Relaxed structures from a DFT study of an adlayer of NH on Ru(0001)

They can include metastable forms and reference structures, such as a clean host or a free molecule. Learned potentials proposed many of the starting structures, and made any amorphous part.

A slab (HNRu64), relaxed in rev-vdW-DF2 with the first 32 atoms held:
66
Lattice="10.8425 0 0 -5.4212 9.3898 0 0 0 22.5" pbc="T T F"
Ru 0 1.565 6
Ru 2.711 1.565 6
Ru 5.421 1.565 6
Ru 8.132 1.565 6
Ru -1.355 3.912 6
Ru 1.355 3.912 6
Ru 4.066 3.912 6
Ru 6.777 3.912 6
Ru -2.711 6.26 6
Ru 0 6.26 6
Ru 2.711 6.26 6
Ru 5.421 6.26 6
Ru -4.066 8.607 6
Ru -1.355 8.607 6
Ru 1.355 8.607 6
Ru 4.066 8.607 6
Ru 1.355 0.783 8.138
Ru 4.066 0.783 8.138
Ru 6.777 0.783 8.138
Ru 9.487 0.783 8.138
Ru 0 3.13 8.138
Ru 2.711 3.13 8.138
Ru 5.421 3.13 8.138
Ru 8.132 3.13 8.138
Ru -1.355 5.477 8.138
Ru 1.355 5.477 8.138
Ru 4.066 5.477 8.138
Ru 6.777 5.477 8.138
Ru -2.711 7.825 8.138
Ru 0 7.825 8.138
Ru 2.711 7.825 8.138
Ru 5.421 7.825 8.138
Ru 8.139 1.561 10.233
Ru -0.002 1.559 10.282
Ru 2.719 1.563 10.269
Ru 5.436 1.554 10.28
Ru -1.36 3.906 10.277
Ru 1.371 3.913 10.267
Ru 4.061 3.916 10.266
Ru 6.794 3.905 10.28
Ru 2.718 6.246 10.267
Ru -2.706 6.257 10.267
Ru 0.007 6.256 10.268
Ru 5.427 6.253 10.269
Ru -4.059 8.603 10.267
Ru -1.35 8.604 10.267
Ru 1.359 8.614 10.277
Ru 4.07 8.613 10.282
Ru 1.336 0.784 12.334
Ru 4.091 0.782 12.336
Ru 2.711 3.112 12.331
Ru 0.049 3.157 12.328
Ru 5.382 3.153 12.325
Ru -1.363 5.458 12.334
Ru 1.349 5.481 12.329
Ru 4.082 5.486 12.331
Ru 6.79 5.456 12.336
Ru -2.707 7.822 12.328
Ru 0.013 7.841 12.334
Ru 2.712 7.769 12.328
Ru 5.41 7.841 12.334
Ru 6.695 0.734 12.409
Ru 9.571 0.735 12.405
Ru 8.133 3.224 12.409
N 8.135 1.563 13.54
H 8.131 1.566 14.568

A slab (HNRu64), relaxed in rev-vdW-DF2 with the first 32 atoms held:
66
Lattice="10.8425 0 0 -5.4212 9.3898 0 0 0 22.5" pbc="T T F"
Ru 0 1.565 6
Ru 2.711 1.565 6
Ru 5.421 1.565 6
Ru 8.132 1.565 6
Ru -1.355 3.912 6
Ru 1.355 3.912 6
Ru 4.066 3.912 6
Ru 6.777 3.912 6
Ru -2.711 6.26 6
Ru 0 6.26 6
Ru 2.711 6.26 6
Ru 5.421 6.26 6
Ru -4.066 8.607 6
Ru -1.355 8.607 6
Ru 1.355 8.607 6
Ru 4.066 8.607 6
Ru 1.355 0.783 8.138
Ru 4.066 0.783 8.138
Ru 6.777 0.783 8.138
Ru 9.487 0.783 8.138
Ru 0 3.13 8.138
Ru 2.711 3.13 8.138
Ru 5.421 3.13 8.138
Ru 8.132 3.13 8.138
Ru -1.355 5.477 8.138
Ru 1.355 5.477 8.138
Ru 4.066 5.477 8.138
Ru 6.777 5.477 8.138
Ru -2.711 7.825 8.138
Ru 0 7.825 8.138
Ru 2.711 7.825 8.138
Ru 5.421 7.825 8.138
Ru 6.781 3.898 10.247
Ru -1.341 8.611 10.247
Ru 4.061 8.61 10.245
Ru 0.003 1.557 10.271
Ru 2.719 1.557 10.271
Ru 5.424 1.563 10.27
Ru 8.141 1.563 10.271
Ru -1.356 3.908 10.27
Ru 1.362 3.909 10.263
Ru 4.077 3.909 10.271
Ru -2.708 6.258 10.269
Ru 0.003 6.262 10.271
Ru 2.719 6.261 10.271
Ru 5.428 6.256 10.27
Ru -4.059 8.603 10.27
Ru 1.362 8.6 10.271
Ru 1.36 0.83 12.337
Ru 4.063 0.775 12.327
Ru 6.776 0.782 12.332
Ru 9.492 0.778 12.327
Ru 0.002 3.131 12.33
Ru 2.707 3.132 12.329
Ru 5.426 3.136 12.327
Ru 8.13 3.134 12.327
Ru 4.027 5.45 12.337
Ru -1.314 5.454 12.334
Ru 1.355 5.476 12.33
Ru -0.006 7.824 12.327
Ru 2.718 7.823 12.327
Ru 6.781 5.506 12.405
Ru -2.732 7.807 12.406
Ru 5.443 7.812 12.404
N -4.067 7.043 13.725
H -4.067 7.043 14.75

A slab (H4N4Ru64), relaxed in rev-vdW-DF2 with the first 32 atoms held:
72
Lattice="10.8425 0 0 -5.4212 9.3898 0 0 0 22.5" pbc="T T F"
Ru 0 1.565 6
Ru 2.711 1.565 6
Ru 5.421 1.565 6
Ru 8.132 1.565 6
Ru -1.355 3.912 6
Ru 1.355 3.912 6
Ru 4.066 3.912 6
Ru 6.777 3.912 6
Ru -2.711 6.26 6
Ru 0 6.26 6
Ru 2.711 6.26 6
Ru 5.421 6.26 6
Ru -4.066 8.607 6
Ru -1.355 8.607 6
Ru 1.355 8.607 6
Ru 4.066 8.607 6
Ru 1.355 0.783 8.138
Ru 4.066 0.783 8.138
Ru 6.777 0.783 8.138
Ru 9.487 0.783 8.138
Ru 0 3.13 8.138
Ru 2.711 3.13 8.138
Ru 5.421 3.13 8.138
Ru 8.132 3.13 8.138
Ru -1.355 5.477 8.138
Ru 1.355 5.477 8.138
Ru 4.066 5.477 8.138
Ru 6.777 5.477 8.138
Ru -2.711 7.825 8.138
Ru 0 7.825 8.138
Ru 2.711 7.825 8.138
Ru 5.421 7.825 8.138
Ru 1.363 3.908 10.249
Ru 6.784 3.908 10.249
Ru -1.348 8.603 10.249
Ru 4.073 8.603 10.249
Ru -0.023 1.578 10.284
Ru 2.734 1.573 10.287
Ru 5.398 1.578 10.284
Ru 8.155 1.573 10.287
Ru -1.351 3.888 10.287
Ru 4.07 3.888 10.287
Ru -2.734 6.273 10.284
Ru 0.024 6.269 10.287
Ru 2.688 6.273 10.284
Ru 5.445 6.269 10.287
Ru -4.061 8.583 10.287
Ru 1.36 8.583 10.287
Ru 1.355 0.783 12.302
Ru 6.776 0.783 12.302
Ru -1.356 5.478 12.302
Ru 4.065 5.478 12.302
Ru 4.066 0.864 12.409
Ru 9.487 0.863 12.409
Ru -0.07 3.089 12.409
Ru 2.795 3.081 12.41
Ru 5.351 3.089 12.409
Ru 8.216 3.081 12.41
Ru 1.356 5.558 12.409
Ru 6.777 5.558 12.409
Ru -2.781 7.784 12.409
Ru 0.084 7.776 12.41
Ru 2.641 7.784 12.409
Ru 5.506 7.776 12.41
N 1.363 3.908 13.575
N 6.784 3.908 13.574
N -1.347 8.603 13.573
N 4.074 8.602 13.574
H 1.368 3.906 14.6
H 6.789 3.905 14.599
H -1.342 8.6 14.598
H 4.078 8.6 14.599

A slab (H4N4Ru64), relaxed in rev-vdW-DF2 with the first 32 atoms held:
72
Lattice="10.8425 0 0 -5.4212 9.3898 0 0 0 22.5" pbc="T T F"
Ru 0 1.565 6
Ru 2.711 1.565 6
Ru 5.421 1.565 6
Ru 8.132 1.565 6
Ru -1.355 3.912 6
Ru 1.355 3.912 6
Ru 4.066 3.912 6
Ru 6.777 3.912 6
Ru -2.711 6.26 6
Ru 0 6.26 6
Ru 2.711 6.26 6
Ru 5.421 6.26 6
Ru -4.066 8.607 6
Ru -1.355 8.607 6
Ru 1.355 8.607 6
Ru 4.066 8.607 6
Ru 1.355 0.783 8.138
Ru 4.066 0.783 8.138
Ru 6.777 0.783 8.138
Ru 9.487 0.783 8.138
Ru 0 3.13 8.138
Ru 2.711 3.13 8.138
Ru 5.421 3.13 8.138
Ru 8.132 3.13 8.138
Ru -1.355 5.477 8.138
Ru 1.355 5.477 8.138
Ru 4.066 5.477 8.138
Ru 6.777 5.477 8.138
Ru -2.711 7.825 8.138
Ru 0 7.825 8.138
Ru 2.711 7.825 8.138
Ru 5.421 7.825 8.138
Ru 5.412 1.574 10.242
Ru 1.364 3.909 10.241
Ru 4.07 8.602 10.243
Ru -0.013 1.572 10.289
Ru 2.73 1.569 10.27
Ru 8.144 1.563 10.297
Ru -1.343 3.903 10.288
Ru 4.082 3.888 10.294
Ru 6.776 3.913 10.254
Ru 0.022 6.248 10.268
Ru -2.726 6.262 10.274
Ru 2.696 6.271 10.284
Ru 5.441 6.269 10.283
Ru -4.066 8.592 10.265
Ru -1.353 8.613 10.281
Ru 1.368 8.595 10.27
Ru 1.409 0.758 12.312
Ru -1.353 5.521 12.31
Ru 4.076 5.465 12.306
Ru -2.723 7.829 12.339
Ru 0.025 7.767 12.327
Ru 6.774 0.742 12.377
Ru 4.002 0.76 12.405
Ru 9.479 0.867 12.413
Ru -0.064 3.083 12.415
Ru 2.742 3.112 12.382
Ru 8.227 3.105 12.412
Ru 1.362 5.564 12.41
Ru 6.779 5.56 12.402
Ru 2.632 7.795 12.403
Ru 5.509 7.78 12.403
Ru 5.386 3.13 12.478
N 5.398 1.467 13.641
N 1.352 3.926 13.582
N 6.852 3.974 13.609
N 4.078 8.594 13.56
H 1.353 3.929 14.607
H 6.887 3.97 14.634
H 4.077 8.596 14.586
H 5.419 1.431 14.667

A slab (H4N4Ru64), relaxed in rev-vdW-DF2 with the first 32 atoms held:
72
Lattice="10.8425 0 0 -5.4212 9.3898 0 0 0 22.5" pbc="T T F"
Ru 0 1.565 6
Ru 2.711 1.565 6
Ru 5.421 1.565 6
Ru 8.132 1.565 6
Ru -1.355 3.912 6
Ru 1.355 3.912 6
Ru 4.066 3.912 6
Ru 6.777 3.912 6
Ru -2.711 6.26 6
Ru 0 6.26 6
Ru 2.711 6.26 6
Ru 5.421 6.26 6
Ru -4.066 8.607 6
Ru -1.355 8.607 6
Ru 1.355 8.607 6
Ru 4.066 8.607 6
Ru 1.355 0.783 8.138
Ru 4.066 0.783 8.138
Ru 6.777 0.783 8.138
Ru 9.487 0.783 8.138
Ru 0 3.13 8.138
Ru 2.711 3.13 8.138
Ru 5.421 3.13 8.138
Ru 8.132 3.13 8.138
Ru -1.355 5.477 8.138
Ru 1.355 5.477 8.138
Ru 4.066 5.477 8.138
Ru 6.777 5.477 8.138
Ru -2.711 7.825 8.138
Ru 0 7.825 8.138
Ru 2.711 7.825 8.138
Ru 5.421 7.825 8.138
Ru 0.001 1.564 10.235
Ru 6.778 3.912 10.235
Ru 2.712 6.259 10.235
Ru -1.355 8.607 10.235
Ru 2.719 1.546 10.278
Ru 5.412 1.57 10.29
Ru 8.153 1.567 10.278
Ru -1.347 3.894 10.279
Ru 1.346 3.918 10.29
Ru 4.086 3.914 10.279
Ru 5.43 6.241 10.278
Ru -2.72 6.265 10.29
Ru 0.02 6.262 10.278
Ru -4.045 8.609 10.278
Ru 1.364 8.589 10.278
Ru 4.056 8.613 10.29
Ru 6.832 0.75 12.319
Ru 2.766 3.098 12.32
Ru -1.3 5.445 12.319
Ru 5.477 7.793 12.319
Ru 1.373 0.772 12.381
Ru 9.407 0.75 12.413
Ru 4.054 0.868 12.413
Ru 5.341 3.098 12.413
Ru 8.15 3.12 12.381
Ru -0.012 3.216 12.413
Ru 1.276 5.445 12.413
Ru 4.083 5.467 12.381
Ru 6.765 5.563 12.413
Ru -2.791 7.793 12.413
Ru 0.018 7.814 12.381
Ru 2.698 7.91 12.413
N -0.015 1.573 13.581
N 6.762 3.921 13.581
N 2.695 6.269 13.582
N -1.37 8.616 13.581
H -0.015 1.574 14.607
H 6.761 3.922 14.607
H 2.694 6.269 14.608
H -1.371 8.616 14.607

A slab (H4N4Ru64), relaxed in rev-vdW-DF2 with the first 32 atoms held:
72
Lattice="10.8425 0 0 -5.4212 9.3898 0 0 0 22.5" pbc="T T F"
Ru 0 1.565 6
Ru 2.711 1.565 6
Ru 5.421 1.565 6
Ru 8.132 1.565 6
Ru -1.355 3.912 6
Ru 1.355 3.912 6
Ru 4.066 3.912 6
Ru 6.777 3.912 6
Ru -2.711 6.26 6
Ru 0 6.26 6
Ru 2.711 6.26 6
Ru 5.421 6.26 6
Ru -4.066 8.607 6
Ru -1.355 8.607 6
Ru 1.355 8.607 6
Ru 4.066 8.607 6
Ru 1.355 0.783 8.138
Ru 4.066 0.783 8.138
Ru 6.777 0.783 8.138
Ru 9.487 0.783 8.138
Ru 0 3.13 8.138
Ru 2.711 3.13 8.138
Ru 5.421 3.13 8.138
Ru 8.132 3.13 8.138
Ru -1.355 5.477 8.138
Ru 1.355 5.477 8.138
Ru 4.066 5.477 8.138
Ru 6.777 5.477 8.138
Ru -2.711 7.825 8.138
Ru 0 7.825 8.138
Ru 2.711 7.825 8.138
Ru 5.421 7.825 8.138
Ru 1.359 3.891 10.233
Ru -1.364 8.612 10.234
Ru 4.086 8.615 10.233
Ru -0.023 1.578 10.289
Ru 2.736 1.573 10.291
Ru 5.408 1.563 10.267
Ru 8.151 1.559 10.267
Ru -1.341 3.898 10.267
Ru 4.062 3.901 10.268
Ru 6.783 3.908 10.268
Ru -2.715 6.272 10.267
Ru 0.008 6.259 10.291
Ru 2.705 6.263 10.286
Ru 5.429 6.269 10.268
Ru -4.061 8.581 10.291
Ru 1.36 8.601 10.291
Ru 1.353 0.783 12.307
Ru 6.779 0.865 12.319
Ru 5.4 3.118 12.333
Ru 8.164 3.111 12.334
Ru -1.426 5.433 12.319
Ru 4.135 5.437 12.317
Ru 6.776 5.501 12.333
Ru 4.072 0.863 12.402
Ru 9.477 0.863 12.404
Ru -0.075 3.097 12.404
Ru 2.794 3.092 12.402
Ru -2.777 7.778 12.402
Ru 5.495 7.771 12.402
Ru 1.357 5.546 12.455
Ru 0.065 7.786 12.454
Ru 2.652 7.788 12.455
N 1.362 3.854 13.585
N -1.398 8.631 13.587
N 4.119 8.63 13.586
N 1.358 7.039 13.813
H 1.366 3.824 14.611
H -1.422 8.645 14.612
H 4.147 8.641 14.611
H 1.358 7.039 14.839

A slab (H12N12Ru64), relaxed in rev-vdW-DF2 with the first 32 atoms held:
88
Lattice="10.8425 0 0 -5.4212 9.3898 0 0 0 22.5" pbc="T T F"
Ru 0 1.565 6
Ru 2.711 1.565 6
Ru 5.421 1.565 6
Ru 8.132 1.565 6
Ru -1.355 3.912 6
Ru 1.355 3.912 6
Ru 4.066 3.912 6
Ru 6.777 3.912 6
Ru -2.711 6.26 6
Ru 0 6.26 6
Ru 2.711 6.26 6
Ru 5.421 6.26 6
Ru -4.066 8.607 6
Ru -1.355 8.607 6
Ru 1.355 8.607 6
Ru 4.066 8.607 6
Ru 1.355 0.783 8.138
Ru 4.066 0.783 8.138
Ru 6.777 0.783 8.138
Ru 9.487 0.783 8.138
Ru 0 3.13 8.138
Ru 2.711 3.13 8.138
Ru 5.421 3.13 8.138
Ru 8.132 3.13 8.138
Ru -1.355 5.477 8.138
Ru 1.355 5.477 8.138
Ru 4.066 5.477 8.138
Ru 6.777 5.477 8.138
Ru -2.711 7.825 8.138
Ru 0 7.825 8.138
Ru 2.711 7.825 8.138
Ru 5.421 7.825 8.138
Ru 0.028 1.565 10.227
Ru 5.389 1.565 10.228
Ru -1.347 3.929 10.249
Ru 6.762 3.923 10.248
Ru 2.706 6.237 10.245
Ru -0.018 6.264 10.235
Ru 5.435 6.271 10.234
Ru 2.705 1.538 10.251
Ru 8.129 1.573 10.291
Ru 1.345 3.913 10.279
Ru 4.071 3.913 10.278
Ru -2.713 6.254 10.303
Ru -4.074 8.627 10.266
Ru -1.353 8.624 10.266
Ru 1.337 8.604 10.258
Ru 4.08 8.604 10.255
Ru 2.71 7.905 12.329
Ru -0.028 3.106 12.427
Ru 5.449 3.105 12.431
Ru 3.988 5.462 12.445
Ru 0.049 7.811 12.434
Ru 5.375 7.813 12.432
Ru 6.854 0.727 12.462
Ru 9.41 0.725 12.457
Ru 1.33 0.803 12.522
Ru 4.088 0.804 12.521
Ru 8.133 3.139 12.457
Ru 2.712 3.217 12.451
Ru -1.296 5.465 12.544
Ru 1.43 5.461 12.453
Ru 6.719 5.463 12.545
Ru -2.712 7.839 12.536
N -0.093 1.557 13.668
N 5.514 1.555 13.669
N 2.711 1.672 13.684
N -1.328 3.855 13.701
N 6.75 3.854 13.702
N -2.71 6.243 13.699
N 0.154 6.284 13.698
N 5.267 6.282 13.691
N -4.154 8.603 13.691
N -1.266 8.604 13.688
N 2.713 4.707 13.784
N 2.713 9.303 13.788
H -0.081 1.572 14.697
H 5.501 1.571 14.697
H 2.71 1.671 14.713
H -1.316 3.851 14.73
H 6.74 3.851 14.731
H -2.709 6.257 14.729
H 0.148 6.279 14.726
H 5.271 6.277 14.72
H -4.157 8.611 14.721
H -1.262 8.614 14.718
H 2.718 4.732 14.81
H 2.718 9.348 14.813

A slab (H12N12Ru64), relaxed in rev-vdW-DF2 with the first 32 atoms held:
88
Lattice="10.8425 0 0 -5.4212 9.3898 0 0 0 22.5" pbc="T T F"
Ru 0 1.565 6
Ru 2.711 1.565 6
Ru 5.421 1.565 6
Ru 8.132 1.565 6
Ru -1.355 3.912 6
Ru 1.355 3.912 6
Ru 4.066 3.912 6
Ru 6.777 3.912 6
Ru -2.711 6.26 6
Ru 0 6.26 6
Ru 2.711 6.26 6
Ru 5.421 6.26 6
Ru -4.066 8.607 6
Ru -1.355 8.607 6
Ru 1.355 8.607 6
Ru 4.066 8.607 6
Ru 1.355 0.783 8.138
Ru 4.066 0.783 8.138
Ru 6.777 0.783 8.138
Ru 9.487 0.783 8.138
Ru 0 3.13 8.138
Ru 2.711 3.13 8.138
Ru 5.421 3.13 8.138
Ru 8.132 3.13 8.138
Ru -1.355 5.477 8.138
Ru 1.355 5.477 8.138
Ru 4.066 5.477 8.138
Ru 6.777 5.477 8.138
Ru -2.711 7.825 8.138
Ru 0 7.825 8.138
Ru 2.711 7.825 8.138
Ru 5.421 7.825 8.138
Ru 1.322 3.932 10.25
Ru 6.787 3.906 10.221
Ru -1.344 8.601 10.221
Ru 4.033 8.627 10.25
Ru -0.024 1.578 10.264
Ru 2.728 1.568 10.251
Ru 5.412 1.57 10.277
Ru 8.144 1.588 10.268
Ru -1.37 3.892 10.269
Ru 4.072 3.897 10.251
Ru -2.719 6.264 10.278
Ru 0.012 6.283 10.268
Ru 2.687 6.273 10.264
Ru 5.438 6.263 10.251
Ru -4.061 8.592 10.251
Ru 1.341 8.586 10.269
Ru 1.334 0.795 12.313
Ru 4.044 5.49 12.313
Ru 6.773 0.785 12.441
Ru 4.031 0.862 12.44
Ru 2.782 3.089 12.429
Ru 5.335 3.12 12.44
Ru -1.359 5.479 12.441
Ru 6.742 5.557 12.441
Ru -2.797 7.815 12.44
Ru 5.492 7.784 12.429
Ru 8.069 3.166 12.536
Ru -0.063 7.861 12.536
Ru 9.513 0.79 12.556
Ru 0.006 3.104 12.557
Ru 1.381 5.485 12.555
Ru 2.717 7.799 12.557
N 0.139 1.484 13.732
N 8.066 1.579 13.708
N 1.458 3.854 13.681
N -1.401 3.963 13.708
N 6.622 4.001 13.669
N 2.849 6.179 13.731
N -0.065 6.273 13.708
N 4.169 8.548 13.682
N -1.51 8.697 13.668
N 1.311 8.658 13.708
N 4.058 2.352 13.782
N 6.769 7.047 13.782
H 8.043 1.587 14.738
H 1.482 3.838 14.709
H -1.42 3.977 14.738
H 6.621 4.002 14.696
H -0.086 6.284 14.737
H 4.193 8.534 14.71
H -1.511 8.696 14.696
H 1.291 8.671 14.737
H 0.074 1.523 14.759
H 4.03 2.368 14.808
H 2.784 6.219 14.759
H 6.742 7.063 14.808

A slab (H12N12Ru64), relaxed in rev-vdW-DF2 with the first 32 atoms held:
88
Lattice="10.8425 0 0 -5.4212 9.3898 0 0 0 22.5" pbc="T T F"
Ru 0 1.565 6
Ru 2.711 1.565 6
Ru 5.421 1.565 6
Ru 8.132 1.565 6
Ru -1.355 3.912 6
Ru 1.355 3.912 6
Ru 4.066 3.912 6
Ru 6.777 3.912 6
Ru -2.711 6.26 6
Ru 0 6.26 6
Ru 2.711 6.26 6
Ru 5.421 6.26 6
Ru -4.066 8.607 6
Ru -1.355 8.607 6
Ru 1.355 8.607 6
Ru 4.066 8.607 6
Ru 1.355 0.783 8.138
Ru 4.066 0.783 8.138
Ru 6.777 0.783 8.138
Ru 9.487 0.783 8.138
Ru 0 3.13 8.138
Ru 2.711 3.13 8.138
Ru 5.421 3.13 8.138
Ru 8.132 3.13 8.138
Ru -1.355 5.477 8.138
Ru 1.355 5.477 8.138
Ru 4.066 5.477 8.138
Ru 6.777 5.477 8.138
Ru -2.711 7.825 8.138
Ru 0 7.825 8.138
Ru 2.711 7.825 8.138
Ru 5.421 7.825 8.138
Ru -0.009 1.574 10.224
Ru 2.714 1.579 10.223
Ru -1.342 3.937 10.228
Ru 4.048 3.932 10.226
Ru -2.696 6.252 10.241
Ru 5.401 6.251 10.242
Ru -1.345 8.603 10.245
Ru 4.05 8.606 10.246
Ru 5.415 1.567 10.286
Ru 8.133 1.564 10.283
Ru 1.351 3.916 10.319
Ru 6.772 3.916 10.273
Ru -0.019 6.266 10.272
Ru 2.72 6.263 10.27
Ru -4.072 8.611 10.326
Ru 1.348 8.581 10.259
Ru 1.355 0.792 12.416
Ru 4.041 0.777 12.425
Ru 9.512 0.775 12.427
Ru -0.008 3.128 12.436
Ru 2.719 3.133 12.436
Ru 6.777 5.497 12.412
Ru -2.732 7.837 12.449
Ru 6.778 0.875 12.464
Ru 5.484 3.088 12.472
Ru 8.066 3.087 12.463
Ru -1.37 5.444 12.52
Ru 1.357 5.439 12.461
Ru 4.077 5.439 12.52
Ru 5.442 7.838 12.453
Ru -0.007 7.853 12.548
Ru 2.717 7.853 12.55
N 0.015 1.568 13.659
N 2.695 1.568 13.658
N -1.393 3.834 13.679
N 4.102 3.833 13.688
N 0.02 6.208 13.697
N 2.691 6.208 13.699
N -2.764 6.264 13.677
N 5.473 6.263 13.675
N -1.414 8.663 13.7
N 1.355 8.731 13.704
N 4.125 8.662 13.702
N 6.78 2.358 13.806
H 0.019 1.548 14.687
H 2.693 1.552 14.685
H -1.377 3.842 14.707
H 4.085 3.844 14.716
H -2.772 6.246 14.705
H 0.01 6.191 14.726
H 2.709 6.193 14.728
H 5.484 6.243 14.704
H -1.419 8.676 14.729
H 1.354 8.735 14.734
H 4.133 8.672 14.731
H 6.786 2.352 14.832

A slab (H12N12Ru64), relaxed in rev-vdW-DF2 with the first 32 atoms held:
88
Lattice="10.8425 0 0 -5.4212 9.3898 0 0 0 22.5" pbc="T T F"
Ru 0 1.565 6
Ru 2.711 1.565 6
Ru 5.421 1.565 6
Ru 8.132 1.565 6
Ru -1.355 3.912 6
Ru 1.355 3.912 6
Ru 4.066 3.912 6
Ru 6.777 3.912 6
Ru -2.711 6.26 6
Ru 0 6.26 6
Ru 2.711 6.26 6
Ru 5.421 6.26 6
Ru -4.066 8.607 6
Ru -1.355 8.607 6
Ru 1.355 8.607 6
Ru 4.066 8.607 6
Ru 1.355 0.783 8.138
Ru 4.066 0.783 8.138
Ru 6.777 0.783 8.138
Ru 9.487 0.783 8.138
Ru 0 3.13 8.138
Ru 2.711 3.13 8.138
Ru 5.421 3.13 8.138
Ru 8.132 3.13 8.138
Ru -1.355 5.477 8.138
Ru 1.355 5.477 8.138
Ru 4.066 5.477 8.138
Ru 6.777 5.477 8.138
Ru -2.711 7.825 8.138
Ru 0 7.825 8.138
Ru 2.711 7.825 8.138
Ru 5.421 7.825 8.138
Ru 0.016 1.573 10.228
Ru 5.399 1.57 10.229
Ru -1.352 3.919 10.239
Ru 6.764 3.913 10.236
Ru 2.704 6.231 10.213
Ru 0.005 6.253 10.248
Ru 5.411 6.259 10.248
Ru 2.707 1.557 10.264
Ru 8.127 1.569 10.289
Ru 1.336 3.929 10.279
Ru 4.073 3.926 10.276
Ru -2.714 6.27 10.299
Ru -4.063 8.626 10.266
Ru -1.368 8.629 10.264
Ru 1.35 8.606 10.28
Ru 4.067 8.602 10.278
Ru -0.008 3.132 12.423
Ru 5.427 3.134 12.423
Ru 2.71 3.166 12.355
Ru 1.389 5.456 12.441
Ru 4.033 5.455 12.439
Ru 0.009 7.832 12.446
Ru 5.417 7.835 12.447
Ru 6.855 0.738 12.464
Ru 9.41 0.737 12.456
Ru 1.344 0.815 12.532
Ru 4.077 0.817 12.531
Ru 8.134 3.129 12.452
Ru -1.313 5.459 12.512
Ru 6.735 5.459 12.514
Ru -2.711 7.861 12.549
Ru 2.712 7.887 12.467
N -0.085 1.577 13.661
N 5.506 1.578 13.66
N 2.712 1.731 13.709
N -1.331 3.858 13.69
N 6.752 3.859 13.688
N -2.71 6.243 13.682
N 0.086 6.265 13.676
N 2.713 6.258 13.67
N 5.337 6.264 13.674
N -4.14 8.628 13.723
N -1.279 8.628 13.718
N 2.714 9.372 13.81
H -0.072 1.602 14.688
H 5.492 1.606 14.687
H 2.71 1.669 14.737
H -1.311 3.88 14.719
H 6.735 3.88 14.716
H -2.708 6.225 14.711
H 2.715 6.242 14.697
H 0.082 6.255 14.704
H 5.345 6.256 14.703
H -1.287 8.636 14.748
H -4.124 8.635 14.753
H 2.721 9.381 14.836

A slab (H14N14Ru64), relaxed in rev-vdW-DF2 with the first 32 atoms held:
92
Lattice="10.8425 0 0 -5.4212 9.3898 0 0 0 22.5" pbc="T T F"
Ru 0 1.565 6
Ru 2.711 1.565 6
Ru 5.421 1.565 6
Ru 8.132 1.565 6
Ru -1.355 3.912 6
Ru 1.355 3.912 6
Ru 4.066 3.912 6
Ru 6.777 3.912 6
Ru -2.711 6.26 6
Ru 0 6.26 6
Ru 2.711 6.26 6
Ru 5.421 6.26 6
Ru -4.066 8.607 6
Ru -1.355 8.607 6
Ru 1.355 8.607 6
Ru 4.066 8.607 6
Ru 1.355 0.783 8.138
Ru 4.066 0.783 8.138
Ru 6.777 0.783 8.138
Ru 9.487 0.783 8.138
Ru 0 3.13 8.138
Ru 2.711 3.13 8.138
Ru 5.421 3.13 8.138
Ru 8.132 3.13 8.138
Ru -1.355 5.477 8.138
Ru 1.355 5.477 8.138
Ru 4.066 5.477 8.138
Ru 6.777 5.477 8.138
Ru -2.711 7.825 8.138
Ru 0 7.825 8.138
Ru 2.711 7.825 8.138
Ru 5.421 7.825 8.138
Ru 0.004 1.581 10.249
Ru -1.339 3.932 10.238
Ru 4.04 3.927 10.239
Ru 1.346 8.583 10.238
Ru 4.053 8.595 10.249
Ru 2.696 1.587 10.251
Ru 5.42 1.567 10.266
Ru 8.123 1.569 10.263
Ru 1.354 3.904 10.262
Ru 6.774 3.911 10.266
Ru -2.692 6.261 10.251
Ru -0.02 6.271 10.263
Ru 2.717 6.264 10.262
Ru 5.394 6.26 10.251
Ru -4.072 8.61 10.28
Ru -1.347 8.59 10.251
Ru 4.081 0.788 12.431
Ru 9.474 0.789 12.429
Ru 6.778 0.876 12.444
Ru 5.498 3.085 12.449
Ru 8.051 3.081 12.444
Ru 6.778 5.46 12.431
Ru 1.356 0.8 12.543
Ru -0.041 3.119 12.522
Ru 2.748 3.122 12.524
Ru -1.384 5.445 12.524
Ru 4.091 5.448 12.524
Ru 1.352 5.478 12.517
Ru -2.692 7.813 12.544
Ru 5.405 7.814 12.543
Ru 0.013 7.865 12.524
Ru 2.699 7.865 12.522
N -0.077 1.556 13.702
N 2.788 1.557 13.702
N -1.474 3.842 13.692
N 4.18 3.846 13.695
N 1.353 3.893 13.697
N -2.756 6.194 13.706
N 5.466 6.195 13.702
N -0.019 6.27 13.699
N 2.725 6.27 13.697
N -4.065 8.606 13.711
N -1.322 8.678 13.706
N 1.357 8.744 13.693
N 4.035 8.677 13.702
N 6.776 2.347 13.793
H -0.087 1.569 14.732
H 2.796 1.568 14.732
H -1.462 3.847 14.722
H 1.351 3.907 14.728
H 4.167 3.853 14.725
H -2.746 6.179 14.736
H 5.46 6.182 14.732
H -0.002 6.26 14.73
H 2.712 6.265 14.728
H -4.065 8.606 14.741
H -1.304 8.677 14.736
H 1.357 8.731 14.722
H 4.017 8.68 14.732
H 6.779 2.346 14.819
